Relaxed structures: BN on BiI3

In the stack, the two sheets are strained by up to about 3% to share a cell.

The stack (B28Bi6I18N28), relaxed in r2SCAN+rVV10:
80
Lattice="13.1729 0 0 -6.5864 11.408 0 0 0 21.2168" pbc="T T F"
I 4.354 2.514 7.005
I 8.818 2.514 7.005
I 0 2.577 7.005
I -2.232 6.316 7.005
I 2.232 6.317 7.005
I 6.586 6.38 7.005
I -4.355 10.119 7.005
I 4.354 10.12 7.005
I -0.001 10.183 7.005
Bi 4.392 0 8.809
Bi 8.782 -0.001 8.808
Bi -2.197 3.803 8.808
Bi 2.195 3.802 8.808
Bi -4.392 7.606 8.808
Bi 4.39 7.605 8.808
I 6.585 1.225 10.613
I 2.231 1.289 10.612
I 10.94 1.289 10.612
I -0.001 5.03 10.612
I 4.353 5.092 10.612
I 8.819 5.09 10.611
I 6.587 8.83 10.612
I -2.231 8.893 10.612
I 2.23 8.894 10.613
B 0.31 0.17 14.213
B 6.896 0.17 14.215
N 3.133 0.713 14.223
N 9.719 0.713 14.22
B 4.544 0.984 14.215
B 11.13 0.985 14.217
N 0.781 1.528 14.215
N 7.368 1.528 14.223
B 2.193 1.8 14.216
B 8.778 1.799 14.216
N 5.015 2.343 14.212
N 11.602 2.343 14.219
B -0.16 2.615 14.217
B 6.426 2.615 14.216
N 2.663 3.158 14.215
N 9.249 3.158 14.213
B 4.074 3.43 14.217
B 10.66 3.429 14.213
N 0.31 3.972 14.225
N 6.897 3.973 14.213
B 1.721 4.244 14.216
B 8.308 4.245 14.218
N -2.042 4.788 14.214
N 4.544 4.787 14.228
B -0.631 5.059 14.218
B 5.956 5.059 14.217
N 2.192 5.602 14.213
N 8.778 5.603 14.229
B -2.984 5.874 14.216
B 3.603 5.874 14.216
N -0.16 6.417 14.217
N 6.426 6.417 14.211
B 1.251 6.689 14.216
B 7.838 6.689 14.216
N -2.513 7.232 14.214
N 4.074 7.232 14.213
B -1.101 7.504 14.214
B 5.485 7.504 14.215
N 1.722 8.047 14.221
N 8.308 8.047 14.214
B -3.454 8.319 14.216
B 3.133 8.319 14.216
N -0.631 8.862 14.215
N 5.955 8.862 14.227
B 0.781 9.133 14.216
B 7.367 9.133 14.217
N -2.983 9.677 14.225
N 3.604 9.677 14.219
B -1.572 9.949 14.217
B 5.014 9.948 14.218
N -5.335 10.491 14.212
N 1.251 10.491 14.214
B -3.923 10.763 14.218
B 2.663 10.763 14.215
N -1.101 11.306 14.217
N 5.485 11.307 14.214
